Relaxed surfaces of Rb3CsV4F12 (P63/mmc)

Miller indices refer to the conventional cell with roughly a = 6.0 Å, c = 19.9 Å. A slab's termination, or an adsorbate's site, needn't be the most stable one. Unless it was free, the lattice is the bulk crystal's, which may come from another functional.

A (11-25) slab (10 Cs, 120 F, 30 Rb and 40 V atoms, net moment 0.2 μB), relaxed in r2SCAN+U with the first 76 atoms held:
200
Lattice="10.3956 0 0 5.1978 24.7105 0 0 0 29.27" pbc="T T F"
F 6.058 6.938 12.477
F 11.256 6.926 12.492
F 6.919 19.288 12.485
V 10.396 24.247 12.498
Rb 12.128 19.44 12.601
V 6.93 14.672 12.734
F 11.181 22.318 12.735
F 6.768 9.877 12.847
Cs 12.128 9.877 12.847
V 6.93 5.083 12.959
F 5.983 22.147 12.959
Rb 1.733 0.315 13.092
F 6.919 0.467 13.209
F 6.058 12.816 13.217
F 11.256 12.828 13.201
V 5.198 20.218 13.196
F 2.599 3.244 13.443
F 7.797 3.244 13.443
F 5.198 15.599 13.443
Rb 10.396 15.599 13.443
F 8.674 6.021 13.677
V 5.198 10.981 13.69
F 4.337 18.382 13.669
F 9.535 18.371 13.685
Rb 3.465 6.174 13.793
V 8.663 1.406 13.926
F 4.413 9.052 13.927
Cs 8.663 21.321 14.039
F 14.023 21.321 14.039
F 9.611 8.881 14.151
V 13.861 16.527 14.152
Rb 8.663 11.759 14.285
V 10.396 6.951 14.388
F 3.476 11.911 14.401
F 9.535 24.272 14.393
F 14.733 24.26 14.409
Rb 5.198 2.333 14.635
F 10.396 2.333 14.635
F 7.797 14.688 14.635
F 12.994 14.688 14.635
F 6.058 5.104 14.877
F 11.256 5.116 14.861
F 12.117 17.465 14.869
V 5.198 22.425 14.882
Rb 6.93 17.618 14.985
V 12.128 12.85 15.118
F 5.983 20.496 15.119
Cs 6.93 8.055 15.231
F 11.965 8.055 15.231
V 1.733 3.26 15.344
F 11.181 20.325 15.343
Rb 12.128 23.203 15.477
F 6.058 11.006 15.586
F 11.256 10.994 15.601
V 10.396 18.396 15.58
F 6.919 23.355 15.593
F 2.599 1.422 15.827
F 7.797 1.422 15.827
Rb 5.198 13.777 15.827
F 10.396 13.777 15.827
F 3.476 4.199 16.061
V 10.396 9.159 16.075
F 4.337 16.548 16.069
F 9.535 16.56 16.053
Rb 8.663 4.351 16.178
F 9.611 7.23 16.311
V 8.663 24.294 16.311
F 8.826 19.499 16.423
Cs 13.861 19.499 16.423
F 4.413 7.058 16.535
V 8.663 14.705 16.536
Rb 3.465 9.937 16.669
V 5.198 5.129 16.772
F 8.674 10.089 16.785
F 9.535 22.438 16.793
F 14.733 22.45 16.778
F 0.768 0.99 8.176
V 5.084 23.815 8.392
Rb 1.771 3.71 8.509
F 7.155 4.154 8.571
F 11.057 16.614 8.703
Rb 10.131 19.179 8.716
F 8.107 6.822 8.876
F 14.742 21.929 8.941
Cs 3.602 0.166 9.038
F 9.373 21.912 9.032
F 8.822 0.242 9.277
V 8.75 5.037 9.269
F 9.719 12.424 9.337
F 4.184 3.084 9.608
V 13.754 20.272 9.582
F 9.659 3.183 9.672
F 10.638 5.846 9.723
Rb 5.518 6.025 9.731
V 10.682 10.64 9.689
Rb 8.705 15.475 9.664
F 3.295 15.666 9.767
F 7.821 18.271 9.914
F 12.937 18.448 9.923
F 11.282 8.745 9.988
F 12.015 21.068 9.959
V 10.397 1.304 10.098
F 6.109 8.779 10.207
F 5.983 24.049 10.244
Cs 6.781 11.694 10.295
V 12.09 16.529 10.344
Rb 7.036 21.295 10.35
Rb 6.87 2.216 10.497
F 12.057 11.827 10.453
F 11.138 24.008 10.571
V 1.717 6.92 10.651
F 1.735 2.199 10.834
F 6.207 14.561 10.83
V 10.357 22.065 10.787
F 11.206 14.723 10.896
F 2.622 5.087 10.969
Rb 5.259 17.172 10.97
F 7.956 5.022 11.151
F 10.459 17.477 11.168
F 4.474 20.111 11.204
F 3.455 7.795 11.271
V 10.423 12.849 11.28
F 9.551 20.21 11.316
Rb 8.536 7.995 11.363
F 9.634 10.83 11.38
V 3.477 3.206 11.515
F 8.803 23.182 11.644
Cs 13.806 23.206 11.655
F 4.417 10.76 11.779
Rb 3.527 13.686 11.781
V 8.662 18.35 11.79
F 4.321 1.354 12.017
F 9.556 1.351 12.013
V 5.176 8.797 11.972
F 8.675 13.679 11.995
F 5.212 4.164 12.208
F 12.956 16.59 12.233
Rb 10.417 4.097 12.29
F 7.82 16.507 12.271
F 5.168 0.54 17.024
Rb 10.346 0.515 16.969
F 13.071 12.848 16.957
F 7.757 12.879 16.956
F 0.849 3.268 17.285
F 6.06 3.327 17.28
F 6.93 15.705 17.264
V 10.405 20.591 17.305
V 6.92 11.046 17.499
Rb 12.05 15.679 17.528
F 11.158 18.625 17.497
Cs 1.734 6.228 17.626
V 6.912 1.45 17.726
F 6.73 6.234 17.704
Rb 6.979 21.347 17.74
F 11.3 9.114 17.947
F 5.973 18.535 17.867
F 12.148 21.572 17.921
F 6.095 9.14 18.042
V 5.184 16.527 17.996
F 13.018 24.337 18.148
F 5.202 11.987 18.162
F 7.781 24.351 18.221
V 5.132 7.398 18.404
F 4.436 14.669 18.444
F 9.377 14.824 18.437
F 8.638 2.45 18.476
Rb 3.514 2.476 18.528
Rb 10.391 12.14 18.552
F 4.44 5.426 18.703
V 13.862 22.485 18.721
V 3.439 12.866 18.83
F 13.943 17.534 18.818
Cs 8.808 17.687 18.987
F 9.343 20.677 19.031
F 9.625 5.263 19.054
V 10.391 3.285 19.196
F 3.518 8.276 19.183
Rb 8.74 8.686 19.252
F 2.647 11.02 19.282
F 7.788 11.238 19.3
F 4.475 20.644 19.252
F 5.209 23.514 19.347
Rb 7.004 13.848 19.545
F 0.74 1.408 19.627
F 6.104 1.567 19.614
F 12.32 13.824 19.594
V 4.917 18.744 19.563
Rb 10.499 23.242 19.559
V 12.161 9.243 19.806
F 5.883 16.953 19.935
F 1.636 4.268 20.016
V 6.914 24.374 20.031
Cs 6.861 4.306 20.084
F 11.316 7.352 20.439
F 13.025 22.795 20.521
F 10.584 10.112 20.564
Rb 8.5 0.607 20.75
V 10.65 5.511 20.78
F 9.675 3.692 21.122
F 8.406 24.09 21.151

A (10-10) slab (4 Cs, 48 F, 12 Rb and 16 V atoms), relaxed in r2SCAN+U:
80
Lattice="6.0019 0 0 0 19.6334 0 0 0 28.3455" pbc="T T F"
F 1.707 4.979 8.283
F 4.295 4.979 8.283
V 3.001 3.605 9.064
V 3.001 6.34 9.102
Rb 3.001 19.562 9.139
F 0 19.479 9.166
F 1.586 2.309 9.825
F 4.416 2.309 9.825
F 1.516 7.502 9.92
F 4.486 7.502 9.92
Cs 0 4.879 10.642
F 3.001 4.943 10.625
V 0 1.196 10.69
F 3.001 17.328 10.723
V 0 8.531 10.839
F 3.001 12.227 10.795
Rb 0 17.335 10.786
Rb 0 12.152 10.859
F 1.504 0.052 11.63
F 4.497 0.052 11.63
F 1.43 9.805 11.606
F 4.572 9.805 11.606
Cs 3.001 14.728 12.246
F 0 2.414 12.448
V 3.001 10.969 12.4
V 3.001 18.469 12.447
Rb 3.001 2.545 12.492
Rb 3.001 7.298 12.497
F 0 14.679 12.476
F 0 7.432 12.553
F 1.485 12.153 13.301
F 4.517 12.153 13.301
F 1.481 17.259 13.259
F 4.521 17.259 13.259
F 1.381 4.905 13.479
F 4.621 4.905 13.479
Rb 0 0.014 14.135
F 3.001 9.77 14.131
V 0 13.336 14.141
V 0 16.073 14.087
V 0 3.519 14.204
Rb 0 9.83 14.21
F 3.001 19.587 14.214
V 0 6.257 14.259
F 1.381 14.722 14.866
F 4.621 14.722 14.866
F 1.485 2.336 15.045
F 4.517 2.336 15.045
F 1.481 7.442 15.087
F 4.521 7.442 15.087
Rb 3.001 17.115 15.848
F 0 17.248 15.793
V 3.001 1.152 15.946
F 0 4.863 15.87
V 3.001 8.652 15.898
F 0 12.231 15.897
Rb 3.001 12.361 15.854
Cs 3.001 4.911 16.1
F 1.504 9.869 16.715
F 4.497 9.869 16.715
F 1.43 19.622 16.74
F 4.572 19.622 16.74
Rb 0 2.335 17.486
V 0 18.347 17.507
F 3.001 2.411 17.55
Rb 0 7.519 17.559
F 3.001 7.511 17.622
V 0 11.013 17.655
Cs 0 14.696 17.704
F 3.001 14.759 17.72
F 1.516 17.319 18.425
F 4.486 17.319 18.425
F 1.586 12.126 18.52
F 4.416 12.126 18.52
F 0 9.662 19.179
Rb 3.001 9.746 19.206
V 3.001 16.157 19.244
V 3.001 13.422 19.282
F 1.707 14.796 20.062
F 4.295 14.796 20.062

A (10-12) slab (6 Cs, 72 F, 18 Rb and 24 V atoms, net moment 0.1 μB), relaxed in r2SCAN+U with the first 47 atoms held:
120
Lattice="6.0019 0 0 0 22.2157 0 0 0 29.8224" pbc="T T F"
Rb 0 0.624 12.441
F 1.491 6.197 12.445
F 4.511 6.197 12.445
Rb 0 8.676 12.784
F 3.001 8.676 12.784
F 0 19.783 12.784
Rb 3.001 19.783 12.784
F 1.491 11.154 13.122
F 4.511 11.154 13.122
Rb 0 16.728 13.126
F 3.001 16.902 13.206
Cs 3.001 13.824 13.549
F 0 13.748 13.693
V 3.001 6.833 13.769
V 3.001 0.678 14.43
F 1.641 2.273 14.387
F 4.361 2.273 14.387
V 0 11.786 14.43
F 1.51 21.456 14.643
F 4.492 21.456 14.643
Rb 0 4.809 14.657
F 3.001 4.973 14.757
V 0 20.004 14.861
F 1.5 7.459 15.08
F 4.501 7.459 15.08
F 1.5 18.567 15.08
F 4.501 18.567 15.08
V 3.001 17.13 15.3
F 0 9.946 15.404
Rb 3.001 10.11 15.504
F 1.491 15.678 15.518
F 4.511 15.678 15.518
V 3.001 3.133 15.73
V 0 14.241 15.73
F 1.36 12.646 15.774
F 4.642 12.646 15.774
V 0 8.086 16.392
F 3.001 1.171 16.468
Cs 0 1.095 16.612
F 1.51 3.765 17.039
F 4.492 3.765 17.039
F 0 20.232 16.955
Rb 3.001 20.407 17.035
F 0 6.243 17.377
Rb 3.001 6.243 17.377
Rb 0 17.351 17.377
F 3.001 17.351 17.377
F 0 10.397 7.745
Rb 3.001 11.49 8.003
F 3.001 21.949 8.253
Rb 0 21.978 8.282
F 1.547 13.581 8.674
F 4.454 13.581 8.674
Cs 0 16.115 8.689
Rb 3.001 19.228 8.737
F 0 19.277 8.659
F 3.001 16.269 9.099
V 0 9.303 9.293
F 1.33 4.74 9.79
F 4.672 4.74 9.79
V 0 3.136 9.886
V 3.001 14.278 9.856
F 1.415 1.656 9.962
F 4.587 1.656 9.962
V 3.001 0.231 10.223
Rb 3.001 7.031 10.175
F 0 7.461 10.217
F 1.594 9.759 10.402
F 4.408 9.759 10.402
F 1.495 21.015 10.532
F 4.507 21.015 10.532
V 0 19.537 10.711
F 3.001 12.353 10.816
Rb 0 12.788 10.858
F 1.506 18.108 10.929
F 4.496 18.108 10.929
V 0 5.584 11.126
V 3.001 16.692 11.139
F 1.604 15.142 11.19
F 4.398 15.142 11.19
V 3.001 10.523 11.801
F 0 3.626 11.866
Cs 3.001 3.473 11.963
F 3.001 0.504 12.347
F 1.506 8.723 17.723
F 4.496 8.723 17.723
Rb 3.001 14.383 17.76
F 0 14.483 17.786
Cs 0 11.402 18.182
F 3.001 11.326 18.281
V 0 4.388 18.376
V 3.001 9.368 19.042
V 0 20.458 19.024
F 1.322 22.074 19.015
F 4.68 22.074 19.015
F 1.489 19.039 19.227
F 4.513 19.039 19.227
Rb 3.001 2.316 19.287
F 0 2.484 19.265
V 3.001 17.587 19.5
F 1.548 5.078 19.634
F 4.453 5.078 19.634
F 1.431 16.154 19.696
F 4.571 16.154 19.696
V 0 14.664 19.809
F 3.001 7.509 19.991
Rb 0 7.89 20.126
F 1.518 13.281 20.102
F 4.484 13.281 20.102
V 0 0.732 20.341
V 3.001 11.854 20.26
F 1.674 10.252 20.355
F 4.328 10.252 20.355
V 3.001 5.706 20.884
F 0 20.965 21.056
F 1.46 1.275 21.367
F 4.542 1.275 21.367
Rb 0 17.988 21.432
F 3.001 18.016 21.485
Cs 3.001 21.009 21.566

A (10-13) slab (6 Cs, 72 F, 18 Rb and 24 V atoms, net moment 0.2 μB), relaxed in r2SCAN+U with the first 43 atoms held:
120
Lattice="6.0019 0 0 3.0009 25.0723 0 0 0 28.5907" pbc="T T F"
V 3.001 3.213 12.032
F 1.641 7.81 12.26
F 4.361 7.81 12.26
V 3.001 9.386 12.509
F 1.51 10.838 12.564
F 4.492 10.838 12.564
V 6.002 12.305 12.616
F 3.001 1.222 12.663
Rb 6.002 1.222 12.663
F 4.501 13.758 12.663
F 7.502 13.758 12.663
V 3.001 15.211 12.711
F 4.511 16.678 12.763
F 7.493 16.678 12.763
V 6.002 18.13 12.817
F 4.642 19.706 13.066
F 7.361 19.706 13.066
V 6.002 24.302 13.294
F 1.491 3.596 13.45
F 4.511 3.596 13.45
Rb 3.001 22.15 13.797
F 6.002 22.293 13.925
Cs 3.001 6.143 14.359
F 6.002 6.042 14.486
Rb 6.002 9.075 14.475
V 6.002 20.306 14.545
F 3.001 9.232 14.585
Rb 3.001 12.142 14.698
F 6.002 12.142 14.698
F 4.501 24.678 14.698
F 7.502 24.678 14.698
F 3.001 15.051 14.811
V 6.002 3.978 14.852
Rb 6.002 15.208 14.921
F 6.002 18.241 14.91
Cs 3.001 18.14 15.037
F 6.002 1.99 15.472
Rb 3.001 2.133 15.6
F 4.511 20.687 15.947
F 7.493 20.687 15.947
V 3.001 25.053 16.103
F 1.36 4.577 16.33
F 4.642 4.577 16.33
F 4.392 2.183 8.125
F 7.294 11.327 8.258
F 7.506 14.255 8.414
V 6.126 12.842 8.507
F 4.478 14.097 8.525
Rb 2.997 4.608 8.602
V 3.05 15.604 8.637
F 4.57 16.988 8.669
F 7.58 17.052 8.672
V 6.046 18.431 8.725
F 4.512 19.842 8.674
F 7.538 19.873 8.667
V 3.036 21.271 8.782
F 4.368 22.861 8.988
F 7.724 22.879 8.975
V 5.855 2.286 9.395
Rb 3.064 0.041 9.53
F 1.552 6.628 9.516
F 4.455 6.607 9.52
F 0.187 0.393 9.789
Cs 6.051 9.097 9.837
F 3.034 9.278 10.432
Rb 2.944 12.226 10.446
V 3.042 23.49 10.445
F 1.571 2.745 10.483
F 5.875 12.454 10.467
F 2.99 15.366 10.644
F 4.644 3.052 10.721
Rb 6.003 15.391 10.662
V 3.006 7.185 10.784
F 6.017 18.296 10.755
F 3.017 21.433 10.828
Rb 3.018 18.441 10.863
Cs 6.028 21.364 10.929
F 2.962 5.186 11.455
Rb 6.004 5.565 11.622
F 7.526 23.945 11.83
F 4.511 23.907 11.859
V 6.002 6.164 16.584
F 1.492 7.613 16.629
F 4.513 7.614 16.63
V 3.002 9.078 16.683
F 1.499 10.537 16.715
F 4.505 10.537 16.715
F 3 23.05 16.736
Rb 6.026 23.081 16.685
V 6.003 12 16.801
F 4.494 13.461 16.852
F 7.511 13.462 16.853
V 3.002 14.883 16.898
F 4.328 16.473 17.162
F 7.68 16.474 17.163
F 1.569 0.337 17.431
V 3.006 21.035 17.369
F 4.545 0.425 17.591
Rb 6.005 18.843 17.918
F 3.008 19.006 17.898
Rb 3.011 5.811 18.387
F 3.065 2.781 18.575
Cs 6.043 3.035 18.632
F 6.008 6.071 18.618
V 3.005 17.081 18.637
F 3.003 8.984 18.73
Rb 6.005 8.975 18.715
F 4.558 21.505 18.724
F 7.454 21.476 18.72
Rb 3.003 11.842 18.798
V 2.89 0.81 18.916
F 6.003 11.851 18.855
F 3.003 15.009 18.98
Cs 6.005 14.93 19.456
F 6.038 23.837 19.481
Rb 3.035 23.918 19.546
F 4.472 17.416 19.743
F 7.54 17.417 19.743
V 6.021 21.913 20.078
F 1.428 1.052 20.22

A (10-14) slab (6 Cs, 72 F, 18 Rb and 24 V atoms), relaxed in r2SCAN+U:
120
Lattice="6.0019 0 0 0 28.5962 0 0 0 27.086" pbc="T T F"
F 4.15 26.754 8.227
V 3.076 28.339 8.519
F 1.45 1.016 8.612
F 4.527 1.098 8.567
F 4.349 12.51 8.64
Cs 3.047 19.055 8.614
V 0.021 2.483 8.932
V 0.139 16.645 8.886
F 0.055 18.773 8.852
F 1.409 8.336 9.218
F 4.626 8.315 9.22
F 1.344 3.998 9.37
F 4.698 4.005 9.358
F 0.11 14.639 9.418
Rb 0.029 21.912 9.524
F 2.998 21.868 9.468
Rb 3.097 14.735 9.619
V 5.901 12.589 9.843
Rb 3.043 10.451 9.853
Rb 3.09 24.676 9.853
Rb 3.014 6.219 10.049
F 0.07 24.64 10.013
F 0.008 10.531 10.214
V 0.016 8.496 10.42
F 4.667 17.078 10.408
F 2.73 27.653 10.379
F 1.408 17.114 10.485
Rb 5.88 27.616 10.45
F 0.022 6.498 10.736
V 0.01 4.428 10.91
V 0.004 18.592 10.939
F 5.997 2.306 10.96
Cs 2.994 2.223 11.062
F 1.61 12.75 11.105
F 1.49 20.019 11.211
F 4.507 20.012 11.182
F 4.617 12.764 11.408
V 3.002 21.459 11.494
F 1.505 22.884 11.823
F 4.506 22.883 11.779
F 1.4 8.696 11.868
F 4.625 8.696 11.865
V 5.999 24.327 12.016
F 1.499 25.769 12.231
F 4.444 25.784 12.173
F 1.507 4.54 12.368
F 4.513 4.54 12.364
Cs 0.007 15.186 12.444
V 2.943 27.22 12.435
F 3.015 15.019 12.569
V 2.997 12.915 12.672
F 4.306 0.148 12.816
F 1.595 0.153 12.911
Rb 2.998 18.052 12.904
F 3.001 10.866 12.965
F 5.969 18.167 12.98
Rb 0.018 11.007 13.191
V 3.012 8.785 13.266
Rb 0.011 6.741 13.542
F 3.014 6.74 13.543
F 3.018 21.039 13.543
Rb 6 21.038 13.543
V 3.012 4.696 13.82
Rb 0.018 2.475 13.895
F 3.001 2.615 14.121
F 5.969 23.91 14.105
F 1.595 13.328 14.175
Rb 2.998 24.025 14.181
F 4.306 13.333 14.27
V 2.997 0.566 14.414
F 3.015 27.058 14.517
Cs 0.007 26.891 14.642
F 1.507 8.941 14.718
F 4.513 8.941 14.722
V 2.943 14.857 14.651
F 1.499 16.309 14.855
F 4.444 16.294 14.913
V 5.999 17.75 15.07
F 1.4 4.786 15.218
F 4.625 4.785 15.221
F 1.505 19.193 15.263
F 4.506 19.194 15.306
V 3.002 20.618 15.592
F 4.617 0.717 15.678
F 1.49 22.058 15.875
F 4.507 22.065 15.904
F 1.61 0.731 15.981
Cs 2.994 11.258 16.024
F 5.997 11.175 16.125
V 0.004 23.485 16.147
V 0.01 9.053 16.176
F 0.023 6.983 16.35
Rb 5.88 14.461 16.635
F 1.408 24.963 16.601
V 0.016 4.985 16.666
F 2.73 14.425 16.707
F 4.667 25 16.678
F 0.008 2.95 16.872
Rb 3.014 7.261 17.036
F 0.07 17.437 17.073
V 5.901 0.892 17.243
Rb 3.043 3.03 17.233
Rb 3.089 17.401 17.233
Rb 3.097 27.342 17.467
Rb 0.029 20.164 17.562
F 2.998 20.209 17.617
F 1.344 9.484 17.716
F 4.698 9.477 17.728
F 0.11 27.438 17.668
F 1.409 5.144 17.868
F 4.626 5.166 17.867
V 0.021 10.998 18.153
F 0.055 23.305 18.233
V 0.139 25.432 18.199
F 4.349 0.971 18.446
F 4.527 12.383 18.519
F 1.45 12.465 18.474
Cs 3.047 23.022 18.472
V 3.076 13.738 18.566
F 4.15 15.324 18.859

A (10-13) slab (6 Cs, 72 F, 18 Rb and 24 V atoms, net moment 0.2 μB), relaxed in r2SCAN+U with the first 51 atoms held:
120
Lattice="6.0019 0 0 3.0009 25.0723 0 0 0 28.5907" pbc="T T F"
V 6.002 6.153 12.206
F 1.491 7.605 12.26
F 4.511 7.605 12.26
V 3.001 9.072 12.312
F 1.5 10.525 12.36
F 4.501 10.525 12.36
V 6.002 11.978 12.407
F 3.001 23.061 12.36
Rb 6.002 23.061 12.36
F 4.492 13.445 12.459
F 7.512 13.445 12.459
V 3.001 14.897 12.513
F 4.361 16.473 12.763
F 7.643 16.473 12.763
V 3.001 21.07 12.99
F 1.51 0.363 13.146
F 4.492 0.363 13.146
Rb 6.002 18.917 13.493
F 3.001 19.06 13.621
Cs 6.002 2.91 14.056
F 3.001 2.809 14.183
Rb 3.001 5.842 14.172
V 3.001 17.073 14.241
F 6.002 5.999 14.282
F 3.001 8.909 14.395
Rb 6.002 8.909 14.395
F 4.501 21.445 14.395
F 7.502 21.445 14.395
V 3.001 0.745 14.549
F 6.002 11.819 14.508
Rb 3.001 11.976 14.618
F 3.001 15.009 14.607
Cs 6.002 14.908 14.734
F 6.002 23.83 15.168
Rb 3.001 23.973 15.296
F 4.492 17.454 15.643
F 7.512 17.454 15.643
V 6.002 21.82 15.799
F 1.641 1.344 16.027
F 4.361 1.344 16.027
V 3.001 2.92 16.276
F 1.51 4.372 16.33
F 4.492 4.372 16.33
V 6.002 5.84 16.382
F 1.5 7.293 16.43
F 4.501 7.293 16.43
Rb 3.001 19.829 16.43
F 6.002 19.829 16.43
V 3.001 8.745 16.478
F 1.491 10.213 16.529
F 4.511 10.213 16.529
F 7.623 24.074 7.826
F 4.988 10.809 8.162
Rb 6.02 1.436 8.318
V 5.906 12.487 8.347
F 4.499 13.892 8.285
F 7.495 13.812 8.353
V 2.959 15.261 8.431
F 4.462 16.686 8.371
F 7.435 16.654 8.388
V 5.96 18.083 8.484
F 4.634 19.673 8.688
F 7.288 19.675 8.677
V 6.161 24.161 9.099
F 4.557 3.445 9.218
F 1.472 3.477 9.212
Rb 2.945 21.927 9.248
F 5.828 22.265 9.496
Cs 2.999 6.041 9.685
F 5.997 6.09 10.112
V 5.965 20.286 10.145
Rb 5.926 9.039 10.19
Rb 3.066 11.909 10.249
F 4.443 24.613 10.192
F 2.94 9.149 10.275
F 6.133 12.149 10.309
F 3.014 15.046 10.447
F 7.375 24.915 10.427
V 6.013 3.996 10.482
F 5.985 18.228 10.53
Rb 6.004 15.243 10.61
Cs 2.975 18.151 10.638
F 6.055 1.982 11.151
Rb 3.008 2.372 11.306
F 7.482 20.721 11.53
F 4.494 20.687 11.557
V 0.011 0.005 11.746
F 4.62 4.616 11.948
F 1.394 4.627 11.95
V 6.002 11.637 16.589
F 4.68 13.233 16.857
F 7.324 13.233 16.857
V 6.002 17.807 17.073
F 4.505 22.231 17.223
F 7.499 22.231 17.223
Rb 3.001 15.598 17.605
F 6.002 15.77 17.592
F 3 2.841 18.305
Rb 6.003 2.818 18.324
V 6.002 13.84 18.328
Cs 6.002 24.918 18.265
Rb 3.001 5.739 18.425
F 6.002 5.753 18.433
F 4.454 18.244 18.429
F 7.55 18.244 18.429
F 3.001 24.629 18.411
F 3.001 8.618 18.538
Rb 6.002 8.605 18.495
V 3.001 22.531 18.629
F 6.002 11.77 18.672
Cs 3.001 11.674 19.142
F 3.001 20.535 19.172
F 4.535 14.17 19.43
F 7.469 14.17 19.43
Rb 6.002 20.823 19.377
V 3.001 18.613 19.792
F 4.322 23.061 20.13
F 7.682 23.061 20.131
V 3.001 24.594 20.441
F 6 1.376 20.759
